Relaxed structures from a DFT study of Os on Ir's site at the coherent twin boundary on (111) in Ir (Fm-3m)

They can include metastable forms and reference structures, such as a clean host or a free molecule. Learned potentials proposed many of the starting structures, and made any amorphous part.

A guest at one site (Ir191Os), relaxed in r2SCAN:
192
Lattice="8.1569 -4.7094 0 0 9.4187 0 0 0 35.5277" pbc="T T T"
Ir 4.078 -2.355 -0.003
Ir 6.798 -2.355 -0.003
Ir 2.719 0 -0.003
Ir 5.439 -0.001 -0.001
Ir 1.36 2.355 -0.003
Ir 4.078 2.355 -0.003
Ir 6.797 2.355 -0.003
Ir 0 4.709 -0.003
Ir 2.719 4.711 -0.001
Ir 5.438 4.709 -0.003
Ir 8.156 4.709 -0.001
Ir 1.359 7.064 -0.003
Ir 5.438 -3.14 2.218
Ir 1.36 -0.784 2.219
Ir 4.078 -0.784 2.219
Ir 6.796 -0.784 2.216
Ir 0.001 1.57 2.219
Ir 2.719 1.57 2.219
Ir 5.437 1.57 2.219
Ir 1.36 3.924 2.219
Ir 4.078 3.924 2.219
Ir 6.799 3.925 2.216
Ir 0 6.279 2.218
Ir 2.719 6.278 2.216
Ir 6.798 -3.924 4.442
Ir 5.437 -1.57 4.442
Ir 8.153 -1.568 4.434
Ir 1.36 0.785 4.445
Ir 4.077 0.785 4.445
Ir 6.797 0.785 4.442
Ir 2.719 3.138 4.445
Ir 5.442 3.142 4.434
Ir 1.359 5.494 4.442
Ir 4.079 5.494 4.442
Ir 0.001 7.849 4.442
Ir 2.719 7.845 4.434
Ir 5.442 -0.002 6.648
Ir 2.719 4.714 6.648
Ir 8.153 4.707 6.648
Ir 4.077 -2.353 6.65
Ir 6.799 -2.355 6.65
Ir 2.719 0.011 6.669
Ir 1.369 2.349 6.669
Ir 4.069 2.349 6.669
Ir 6.796 2.355 6.65
Ir 0.001 4.708 6.65
Ir 5.437 4.708 6.65
Ir 1.36 7.065 6.65
Ir 5.438 -3.14 8.878
Ir 1.364 -0.778 8.878
Ir 4.074 -0.778 8.878
Ir 6.798 -0.785 8.878
Ir 0.008 1.57 8.878
Os 2.719 1.57 8.878
Ir 5.429 1.57 8.878
Ir 1.364 3.917 8.878
Ir 4.074 3.917 8.878
Ir 6.797 3.924 8.878
Ir 0 6.279 8.878
Ir 2.719 6.28 8.878
Ir 4.077 -2.353 11.107
Ir 6.799 -2.355 11.107
Ir 2.719 0.011 11.088
Ir 5.442 -0.002 11.109
Ir 1.369 2.349 11.088
Ir 4.069 2.349 11.088
Ir 6.796 2.355 11.107
Ir 0.001 4.708 11.107
Ir 2.719 4.714 11.109
Ir 5.437 4.708 11.107
Ir 8.153 4.707 11.109
Ir 1.36 7.065 11.107
Ir 6.798 -3.924 13.315
Ir 5.437 -1.57 13.315
Ir 8.153 -1.568 13.323
Ir 1.36 0.785 13.312
Ir 4.077 0.785 13.312
Ir 6.797 0.785 13.315
Ir 2.719 3.138 13.312
Ir 5.442 3.142 13.323
Ir 1.359 5.494 13.315
Ir 4.079 5.494 13.315
Ir 0.001 7.849 13.315
Ir 2.719 7.845 13.323
Ir 5.438 -3.14 15.539
Ir 1.36 -0.784 15.538
Ir 4.078 -0.784 15.538
Ir 6.796 -0.784 15.541
Ir 0.001 1.57 15.538
Ir 2.719 1.57 15.537
Ir 5.437 1.57 15.538
Ir 1.36 3.924 15.538
Ir 4.078 3.924 15.538
Ir 6.799 3.925 15.541
Ir 0 6.279 15.539
Ir 2.719 6.278 15.541
Ir 4.078 -2.355 17.76
Ir 6.798 -2.355 17.76
Ir 2.719 0 17.76
Ir 5.439 -0.001 17.758
Ir 1.36 2.355 17.76
Ir 4.078 2.355 17.76
Ir 6.797 2.355 17.76
Ir 0 4.709 17.76
Ir 2.719 4.711 17.758
Ir 5.438 4.709 17.76
Ir 8.156 4.709 17.758
Ir 1.359 7.064 17.76
Ir 6.797 -3.925 19.98
Ir 2.719 -1.57 19.98
Ir 5.438 -1.57 19.98
Ir 1.36 0.785 19.979
Ir 4.078 0.785 19.979
Ir 6.797 0.785 19.98
Ir 0 3.139 19.98
Ir 2.719 3.139 19.979
Ir 5.438 3.139 19.98
Ir 1.36 5.494 19.98
Ir 4.078 5.494 19.98
Ir 0 7.849 19.98
Ir 5.438 -3.14 22.203
Ir 1.36 -0.785 22.203
Ir 4.078 -0.785 22.203
Ir 6.797 -0.785 22.204
Ir 0 1.57 22.203
Ir 2.719 1.57 22.205
Ir 5.438 1.57 22.203
Ir 1.359 3.924 22.203
Ir 4.078 3.924 22.203
Ir 6.797 3.924 22.204
Ir 0 6.279 22.203
Ir 2.719 6.279 22.204
Ir 4.079 -2.355 24.413
Ir 6.797 -2.355 24.413
Ir 0 0 24.412
Ir 2.719 0 24.413
Ir 5.438 0 24.412
Ir 1.359 2.355 24.413
Ir 4.079 2.355 24.413
Ir 6.797 2.355 24.413
Ir 0 4.709 24.413
Ir 2.719 4.709 24.412
Ir 5.438 4.709 24.413
Ir 1.359 7.064 24.413
Ir 6.797 -3.925 26.642
Ir 2.719 -1.57 26.642
Ir 5.438 -1.57 26.642
Ir 1.36 0.785 26.642
Ir 4.078 0.785 26.642
Ir 6.798 0.785 26.642
Ir 0 3.14 26.642
Ir 2.719 3.139 26.642
Ir 5.438 3.14 26.642
Ir 1.36 5.495 26.642
Ir 4.078 5.495 26.642
Ir 0 7.849 26.642
Ir 4.079 -2.355 28.872
Ir 6.797 -2.355 28.872
Ir 0 0 28.872
Ir 2.719 0 28.872
Ir 5.438 0 28.872
Ir 1.359 2.355 28.872
Ir 4.079 2.355 28.872
Ir 6.797 2.355 28.872
Ir 0 4.709 28.872
Ir 2.719 4.709 28.872
Ir 5.438 4.709 28.872
Ir 1.359 7.064 28.872
Ir 5.438 -3.14 31.082
Ir 1.36 -0.785 31.081
Ir 4.078 -0.785 31.081
Ir 6.797 -0.785 31.081
Ir 0 1.57 31.081
Ir 2.719 1.57 31.079
Ir 5.438 1.57 31.081
Ir 1.359 3.924 31.081
Ir 4.078 3.924 31.081
Ir 6.797 3.924 31.081
Ir 0 6.279 31.082
Ir 2.719 6.279 31.081
Ir 6.797 -3.925 33.305
Ir 2.719 -1.57 33.304
Ir 5.438 -1.57 33.305
Ir 1.36 0.785 33.305
Ir 4.078 0.785 33.305
Ir 6.797 0.785 33.305
Ir 0 3.139 33.304
Ir 2.719 3.139 33.305
Ir 5.438 3.139 33.304
Ir 1.36 5.494 33.305
Ir 4.078 5.494 33.305
Ir 0 7.849 33.305

A guest at one site (Ir191Os), relaxed in r2SCAN:
192
Lattice="8.1569 -4.7094 0 0 9.4187 0 0 0 35.5277" pbc="T T T"
Ir 6.798 -2.355 -0.003
Ir 0 0 -0.001
Ir 2.719 0 -0.003
Ir 5.438 0 -0.002
Ir 1.359 2.354 -0.003
Ir 6.798 2.355 -0.003
Ir 2.719 4.709 -0.002
Ir 5.438 4.709 -0.003
Ir 1.359 7.064 -0.003
Ir 5.434 -3.137 2.21
Ir 1.358 -0.784 2.221
Ir 4.078 -0.785 2.218
Ir 6.798 -0.786 2.218
Ir 0 1.568 2.221
Ir 2.723 1.572 2.21
Ir 5.439 1.57 2.218
Ir 1.359 3.924 2.218
Ir 4.079 3.925 2.218
Ir 6.799 3.925 2.221
Ir 0 6.275 2.21
Ir 2.718 6.28 2.218
Ir 2.723 -1.572 4.439
Ir 5.438 -1.57 4.442
Ir 4.078 0.785 4.442
Ir 6.798 0.786 4.442
Ir 0 3.144 4.439
Ir 2.719 3.139 4.442
Ir 5.434 3.138 4.439
Ir 1.359 5.495 4.442
Ir 4.079 5.494 4.442
Ir 6.805 -3.929 4.453
Ir 1.352 0.78 4.453
Ir 0 7.858 4.453
Ir 4.079 -2.355 6.648
Ir 6.805 -2.368 6.65
Ir 2.703 0 6.65
Ir 1.352 2.341 6.65
Ir 4.078 2.354 6.648
Ir 6.805 2.368 6.65
Ir 0 4.71 6.648
Ir 5.454 4.709 6.65
Ir 1.352 7.078 6.65
Os 0 0 6.658
Ir 5.438 0 6.65
Ir 2.719 4.709 6.65
Ir 5.434 -3.138 8.882
Ir 1.36 -0.785 8.867
Ir 4.078 -0.785 8.876
Ir 6.797 -0.785 8.876
Ir 0 1.571 8.867
Ir 2.723 1.572 8.882
Ir 5.438 1.57 8.876
Ir 1.359 3.925 8.876
Ir 4.078 3.924 8.876
Ir 6.797 3.924 8.867
Ir 0 6.275 8.882
Ir 2.719 6.279 8.876
Ir 4.077 -2.354 11.108
Ir 6.796 -2.356 11.107
Ir 0 0 11.106
Ir 2.718 0.001 11.107
Ir 5.438 0 11.107
Ir 1.361 2.354 11.107
Ir 4.08 2.355 11.108
Ir 6.799 2.354 11.107
Ir 0 4.708 11.108
Ir 2.719 4.709 11.107
Ir 5.438 4.711 11.107
Ir 1.358 7.064 11.107
Ir 6.797 -3.924 13.315
Ir 2.718 -1.569 13.315
Ir 5.437 -1.57 13.317
Ir 1.359 0.785 13.315
Ir 4.079 0.785 13.317
Ir 6.797 0.784 13.317
Ir 0 3.139 13.315
Ir 2.72 3.14 13.317
Ir 5.439 3.14 13.315
Ir 1.359 5.494 13.317
Ir 4.078 5.495 13.317
Ir 0 7.849 13.315
Ir 5.438 -3.14 15.54
Ir 1.359 -0.785 15.539
Ir 4.079 -0.785 15.539
Ir 6.797 -0.785 15.539
Ir 0 1.57 15.539
Ir 2.719 1.57 15.54
Ir 5.438 1.57 15.539
Ir 1.359 3.925 15.539
Ir 4.078 3.924 15.539
Ir 6.797 3.925 15.539
Ir 0 6.279 15.54
Ir 2.719 6.279 15.539
Ir 4.078 -2.355 17.76
Ir 6.797 -2.355 17.76
Ir 0 0 17.76
Ir 2.719 0 17.76
Ir 5.438 0 17.76
Ir 1.36 2.355 17.76
Ir 4.078 2.355 17.76
Ir 6.797 2.355 17.76
Ir 0 4.709 17.76
Ir 2.719 4.709 17.76
Ir 5.438 4.709 17.76
Ir 1.359 7.064 17.76
Ir 6.797 -3.925 19.981
Ir 2.719 -1.57 19.98
Ir 5.438 -1.57 19.98
Ir 1.359 0.785 19.981
Ir 4.078 0.785 19.98
Ir 6.797 0.785 19.98
Ir 0 3.14 19.98
Ir 2.719 3.139 19.98
Ir 5.438 3.14 19.98
Ir 1.359 5.494 19.98
Ir 4.079 5.494 19.98
Ir 0 7.849 19.981
Ir 5.438 -3.14 22.204
Ir 1.359 -0.785 22.204
Ir 4.078 -0.785 22.204
Ir 6.797 -0.785 22.204
Ir 0 1.57 22.204
Ir 2.719 1.57 22.204
Ir 5.438 1.57 22.204
Ir 1.359 3.924 22.204
Ir 4.078 3.924 22.204
Ir 6.797 3.925 22.204
Ir 0 6.279 22.204
Ir 2.719 6.279 22.204
Ir 4.079 -2.355 24.413
Ir 6.797 -2.355 24.413
Ir 0 0 24.412
Ir 2.719 0 24.413
Ir 5.438 0 24.413
Ir 1.36 2.355 24.413
Ir 4.078 2.355 24.413
Ir 6.797 2.355 24.413
Ir 0 4.71 24.413
Ir 2.719 4.709 24.413
Ir 5.438 4.709 24.413
Ir 1.359 7.064 24.413
Ir 6.798 -3.925 26.642
Ir 2.719 -1.57 26.643
Ir 5.438 -1.57 26.642
Ir 1.359 0.785 26.642
Ir 4.078 0.785 26.642
Ir 6.797 0.785 26.642
Ir 0 3.14 26.643
Ir 2.719 3.139 26.642
Ir 5.438 3.14 26.643
Ir 1.359 5.494 26.642
Ir 4.079 5.494 26.642
Ir 0 7.849 26.642
Ir 4.078 -2.355 28.872
Ir 6.797 -2.355 28.872
Ir 0 0 28.87
Ir 2.719 0 28.872
Ir 5.438 0 28.872
Ir 1.359 2.355 28.872
Ir 4.079 2.355 28.872
Ir 6.797 2.355 28.872
Ir 0 4.709 28.872
Ir 2.719 4.709 28.872
Ir 5.438 4.709 28.872
Ir 1.36 7.064 28.872
Ir 5.438 -3.14 31.08
Ir 1.359 -0.785 31.081
Ir 4.078 -0.785 31.081
Ir 6.797 -0.785 31.081
Ir 0 1.569 31.081
Ir 2.719 1.57 31.08
Ir 5.438 1.57 31.081
Ir 1.359 3.924 31.081
Ir 4.078 3.924 31.081
Ir 6.798 3.925 31.081
Ir 0 6.279 31.08
Ir 2.719 6.279 31.081
Ir 6.797 -3.925 33.305
Ir 2.72 -1.57 33.306
Ir 5.438 -1.57 33.304
Ir 1.359 0.785 33.305
Ir 4.078 0.785 33.304
Ir 6.798 0.785 33.304
Ir 0 3.141 33.306
Ir 2.719 3.139 33.304
Ir 5.437 3.139 33.306
Ir 1.359 5.494 33.304
Ir 4.078 5.494 33.304
Ir 0 7.849 33.305
Ir 4.078 -2.354 35.523
Ir 4.079 2.355 35.523
Ir 0 4.709 35.523

A guest at one site (Ir191Os), relaxed in r2SCAN:
192
Lattice="8.1569 -4.7094 0 0 9.4187 0 0 0 35.5277" pbc="T T T"
Ir 4.078 -2.354 -0.002
Ir 0.001 0.001 -0.001
Ir 2.718 0.001 -0.001
Ir 5.437 0 -0.002
Ir 1.359 2.353 -0.001
Ir 6.798 2.355 -0.002
Ir 0 4.709 -0.002
Ir 2.719 4.709 -0.002
Ir 5.439 4.71 -0.002
Ir 5.439 -3.139 2.218
Ir 1.359 -0.777 2.228
Ir 4.082 -0.787 2.215
Ir 6.798 -0.786 2.218
Ir 0.007 1.566 2.228
Ir 2.712 1.566 2.228
Ir 5.437 1.57 2.218
Ir 1.359 3.928 2.215
Ir 4.078 3.924 2.218
Ir 6.794 3.923 2.215
Ir 0.001 6.28 2.218
Ir 2.718 6.28 2.218
Ir 6.812 -3.924 4.44
Ir 2.712 -1.557 4.44
Ir 5.438 -1.57 4.44
Os 1.359 0.785 4.441
Ir 4.064 0.785 4.44
Ir 6.797 0.785 4.44
Ir 0.007 3.127 4.44
Ir 2.712 3.127 4.44
Ir 5.438 3.14 4.44
Ir 1.359 5.494 4.44
Ir 4.078 5.494 4.44
Ir 0.007 7.861 4.44
Ir 4.078 -2.354 6.647
Ir 0.008 0.005 6.637
Ir 2.711 0.005 6.637
Ir 5.437 0 6.647
Ir 1.359 2.345 6.637
Ir 6.798 2.356 6.647
Ir 0.001 4.709 6.647
Ir 2.718 4.709 6.647
Ir 5.439 4.709 6.647
Ir 6.794 -2.353 6.65
Ir 4.081 2.356 6.65
Ir 1.359 7.061 6.65
Ir 5.439 -3.14 8.877
Ir 1.359 -0.784 8.874
Ir 4.083 -0.787 8.886
Ir 6.798 -0.785 8.877
Ir 0.001 1.569 8.874
Ir 2.718 1.569 8.874
Ir 5.437 1.569 8.877
Ir 1.359 3.929 8.886
Ir 4.078 3.924 8.877
Ir 6.793 3.922 8.886
Ir 0 6.28 8.877
Ir 2.719 6.28 8.877
Ir 4.078 -2.355 11.109
Ir 6.798 -2.355 11.108
Ir 0 0 11.105
Ir 2.719 0 11.105
Ir 5.439 0 11.109
Ir 1.359 2.355 11.105
Ir 4.078 2.355 11.108
Ir 6.797 2.354 11.109
Ir -0.001 4.71 11.109
Ir 2.72 4.71 11.109
Ir 5.437 4.71 11.109
Ir 1.359 7.064 11.108
Ir 6.798 -3.924 13.317
Ir 2.719 -1.569 13.317
Ir 5.438 -1.57 13.317
Ir 1.359 0.785 13.316
Ir 4.078 0.785 13.317
Ir 6.797 0.785 13.315
Ir 0 3.139 13.317
Ir 2.719 3.139 13.317
Ir 5.438 3.14 13.317
Ir 1.359 5.494 13.317
Ir 4.078 5.494 13.315
Ir 0 7.849 13.317
Ir 5.438 -3.14 15.54
Ir 1.359 -0.785 15.54
Ir 4.079 -0.785 15.54
Ir 6.797 -0.785 15.54
Ir 0 1.57 15.54
Ir 2.719 1.57 15.54
Ir 5.438 1.57 15.54
Ir 1.359 3.925 15.54
Ir 4.078 3.924 15.54
Ir 6.797 3.924 15.54
Ir 0 6.279 15.54
Ir 2.719 6.279 15.54
Ir 4.078 -2.355 17.76
Ir 6.798 -2.355 17.761
Ir 0 0 17.76
Ir 2.719 0 17.76
Ir 5.438 0 17.76
Ir 1.359 2.355 17.76
Ir 4.078 2.355 17.761
Ir 6.797 2.355 17.76
Ir 0 4.709 17.76
Ir 2.719 4.709 17.76
Ir 5.438 4.709 17.76
Ir 1.359 7.064 17.761
Ir 6.797 -3.924 19.981
Ir 2.719 -1.57 19.981
Ir 5.438 -1.57 19.981
Ir 1.359 0.785 19.981
Ir 4.078 0.785 19.981
Ir 6.797 0.785 19.98
Ir 0 3.14 19.981
Ir 2.719 3.14 19.981
Ir 5.438 3.14 19.981
Ir 1.359 5.494 19.981
Ir 4.078 5.494 19.98
Ir 0 7.849 19.981
Ir 5.438 -3.14 22.204
Ir 1.359 -0.785 22.204
Ir 4.078 -0.785 22.204
Ir 6.797 -0.785 22.204
Ir 0 1.57 22.204
Ir 2.719 1.57 22.204
Ir 5.438 1.57 22.204
Ir 1.359 3.924 22.204
Ir 4.078 3.924 22.204
Ir 6.797 3.925 22.204
Ir 0 6.279 22.204
Ir 2.719 6.279 22.204
Ir 4.078 -2.355 24.413
Ir 6.797 -2.355 24.413
Ir 0 0 24.413
Ir 2.719 0 24.413
Ir 5.438 0 24.413
Ir 1.359 2.355 24.413
Ir 4.079 2.355 24.413
Ir 6.797 2.355 24.413
Ir 0 4.709 24.413
Ir 2.719 4.709 24.413
Ir 5.438 4.709 24.413
Ir 1.359 7.064 24.413
Ir 6.798 -3.924 26.643
Ir 2.719 -1.57 26.643
Ir 5.438 -1.57 26.643
Ir 1.359 0.785 26.641
Ir 4.078 0.785 26.643
Ir 6.797 0.785 26.643
Ir 0 3.139 26.643
Ir 2.719 3.139 26.643
Ir 5.438 3.139 26.643
Ir 1.359 5.494 26.643
Ir 4.078 5.494 26.643
Ir 0 7.849 26.643
Ir 4.078 -2.355 28.872
Ir 6.798 -2.355 28.872
Ir 0 0 28.872
Ir 2.719 0 28.872
Ir 5.438 0 28.872
Ir 1.359 2.355 28.872
Ir 4.078 2.355 28.872
Ir 6.797 2.355 28.872
Ir 0 4.709 28.872
Ir 2.719 4.709 28.872
Ir 5.438 4.709 28.872
Ir 1.359 7.064 28.872
Ir 5.438 -3.139 31.08
Ir 1.359 -0.785 31.081
Ir 4.079 -0.785 31.082
Ir 6.797 -0.785 31.08
Ir 0 1.57 31.081
Ir 2.719 1.57 31.081
Ir 5.438 1.57 31.08
Ir 1.359 3.926 31.082
Ir 4.079 3.924 31.08
Ir 6.796 3.924 31.082
Ir 0 6.279 31.08
Ir 2.719 6.279 31.08
Ir 6.798 -3.924 33.304
Ir 2.719 -1.57 33.304
Ir 5.437 -1.569 33.303
Ir 1.359 0.785 33.306
Ir 4.078 0.785 33.304
Ir 6.797 0.785 33.305
Ir 0 3.139 33.304
Ir 2.719 3.139 33.304
Ir 5.439 3.14 33.303
Ir 1.359 5.493 33.303
Ir 4.078 5.494 33.305
Ir 0 7.849 33.304
Ir 6.794 -2.353 35.518
Ir 4.082 2.357 35.518
Ir 1.359 7.06 35.518

A guest at one site (Ir191Os), relaxed in r2SCAN:
192
Lattice="8.1569 -4.7094 0 0 9.4187 0 0 0 35.5277" pbc="T T T"
Ir 4.078 -2.354 -0.002
Ir 6.798 -2.355 -0.002
Ir 2.719 0.009 0.009
Ir 1.367 2.35 0.009
Ir 4.071 2.35 0.009
Ir 6.796 2.355 -0.002
Ir 0 4.708 -0.002
Ir 5.438 4.708 -0.002
Ir 1.36 7.065 -0.002
Ir 5.438 -3.14 2.217
Ir 1.367 -0.772 2.217
Ir 4.071 -0.772 2.217
Ir 6.797 -0.785 2.217
Ir 0.014 1.57 2.217
Os 2.719 1.57 2.216
Ir 5.424 1.57 2.217
Ir 1.367 3.912 2.217
Ir 4.071 3.912 2.217
Ir 6.798 3.925 2.217
Ir 0 6.279 2.217
Ir 2.719 6.279 2.217
Ir 6.798 -3.924 4.439
Ir 5.437 -1.569 4.439
Ir 8.153 -1.568 4.441
Ir 1.367 0.789 4.428
Ir 4.071 0.789 4.428
Ir 6.796 0.785 4.439
Ir 2.719 3.131 4.428
Ir 5.442 3.142 4.441
Ir 1.36 5.493 4.439
Ir 4.078 5.493 4.439
Ir 0.001 7.85 4.439
Ir 2.719 7.845 4.441
Ir 4.078 -2.354 6.647
Ir 6.798 -2.355 6.647
Ir 2.719 0.001 6.646
Ir 1.361 2.354 6.646
Ir 4.077 2.354 6.646
Ir 6.797 2.354 6.647
Ir 0.001 4.709 6.647
Ir 5.437 4.709 6.647
Ir 1.36 7.065 6.647
Ir 5.441 -0.002 6.655
Ir 2.719 4.713 6.655
Ir 8.154 4.708 6.655
Ir 5.438 -3.14 8.876
Ir 1.36 -0.785 8.878
Ir 4.078 -0.785 8.878
Ir 6.797 -0.785 8.879
Ir 0 1.57 8.878
Ir 2.719 1.57 8.877
Ir 5.438 1.57 8.878
Ir 1.359 3.924 8.878
Ir 4.079 3.924 8.878
Ir 6.798 3.925 8.879
Ir 0 6.279 8.876
Ir 2.719 6.279 8.879
Ir 4.078 -2.355 11.107
Ir 6.798 -2.354 11.107
Ir 0 0 11.108
Ir 2.719 0 11.107
Ir 5.438 0 11.108
Ir 1.36 2.355 11.107
Ir 4.078 2.355 11.107
Ir 6.797 2.355 11.107
Ir 0 4.709 11.107
Ir 2.719 4.709 11.108
Ir 5.438 4.709 11.107
Ir 1.36 7.064 11.107
Ir 6.798 -3.925 13.316
Ir 2.719 -1.57 13.317
Ir 5.438 -1.57 13.316
Ir 1.36 0.785 13.317
Ir 4.078 0.785 13.317
Ir 6.797 0.785 13.316
Ir 0 3.14 13.317
Ir 2.719 3.139 13.317
Ir 5.438 3.14 13.317
Ir 1.36 5.494 13.316
Ir 4.078 5.494 13.316
Ir 0 7.849 13.316
Ir 5.438 -3.14 15.539
Ir 1.36 -0.785 15.54
Ir 4.078 -0.785 15.54
Ir 6.798 -0.785 15.54
Ir 0 1.57 15.54
Ir 2.719 1.57 15.54
Ir 5.438 1.57 15.54
Ir 1.359 3.924 15.54
Ir 4.079 3.924 15.54
Ir 6.797 3.924 15.54
Ir 0 6.279 15.539
Ir 2.719 6.279 15.54
Ir 4.078 -2.355 17.76
Ir 6.797 -2.355 17.76
Ir 0 0 17.76
Ir 2.719 0 17.76
Ir 5.438 0 17.76
Ir 1.359 2.355 17.76
Ir 4.078 2.355 17.76
Ir 6.797 2.355 17.76
Ir 0 4.709 17.76
Ir 2.719 4.709 17.76
Ir 5.438 4.709 17.76
Ir 1.359 7.064 17.76
Ir 6.797 -3.924 19.981
Ir 2.719 -1.57 19.981
Ir 5.438 -1.57 19.981
Ir 1.359 0.785 19.981
Ir 4.079 0.785 19.981
Ir 6.797 0.785 19.981
Ir 0 3.14 19.981
Ir 2.719 3.14 19.981
Ir 5.438 3.14 19.981
Ir 1.359 5.494 19.981
Ir 4.079 5.494 19.981
Ir 0 7.849 19.981
Ir 5.438 -3.14 22.204
Ir 1.359 -0.785 22.204
Ir 4.078 -0.785 22.204
Ir 6.797 -0.785 22.204
Ir 0 1.57 22.204
Ir 2.719 1.57 22.204
Ir 5.438 1.57 22.204
Ir 1.359 3.925 22.204
Ir 4.079 3.925 22.204
Ir 6.797 3.925 22.204
Ir 0 6.279 22.204
Ir 2.719 6.279 22.204
Ir 4.078 -2.355 24.413
Ir 6.797 -2.355 24.413
Ir 0 0 24.413
Ir 2.719 0 24.412
Ir 5.438 0 24.413
Ir 1.359 2.355 24.412
Ir 4.079 2.355 24.412
Ir 6.797 2.355 24.413
Ir 0 4.709 24.413
Ir 2.719 4.709 24.413
Ir 5.438 4.709 24.413
Ir 1.359 7.064 24.413
Ir 6.797 -3.925 26.643
Ir 2.719 -1.569 26.642
Ir 5.438 -1.57 26.643
Ir 1.36 0.785 26.643
Ir 4.078 0.785 26.643
Ir 6.797 0.785 26.643
Ir 0 3.139 26.642
Ir 2.719 3.139 26.643
Ir 5.438 3.139 26.642
Ir 1.36 5.494 26.643
Ir 4.078 5.494 26.643
Ir 0 7.849 26.643
Ir 4.078 -2.355 28.871
Ir 6.797 -2.355 28.871
Ir 2.719 0 28.872
Ir 5.439 -0.001 28.873
Ir 1.36 2.355 28.872
Ir 4.078 2.355 28.872
Ir 6.797 2.355 28.871
Ir 0 4.709 28.871
Ir 2.719 4.71 28.873
Ir 5.438 4.709 28.871
Ir 8.156 4.709 28.873
Ir 1.36 7.064 28.871
Ir 5.438 -3.14 31.081
Ir 1.36 -0.785 31.081
Ir 4.078 -0.785 31.081
Ir 6.796 -0.784 31.079
Ir 0 1.57 31.081
Ir 2.719 1.57 31.083
Ir 5.437 1.57 31.081
Ir 1.359 3.924 31.081
Ir 4.078 3.924 31.081
Ir 6.798 3.925 31.079
Ir 0 6.279 31.081
Ir 2.719 6.278 31.079
Ir 6.798 -3.924 33.305
Ir 5.437 -1.569 33.305
Ir 8.153 -1.567 33.297
Ir 1.361 0.786 33.307
Ir 4.077 0.786 33.307
Ir 6.797 0.785 33.305
Ir 2.719 3.138 33.307
Ir 5.442 3.142 33.297
Ir 1.36 5.494 33.305
Ir 4.078 5.494 33.305
Ir 0.001 7.849 33.305
Ir 2.719 7.844 33.297
Ir 5.441 -0.002 35.522
Ir 2.719 4.713 35.522
Ir 8.153 4.707 35.522
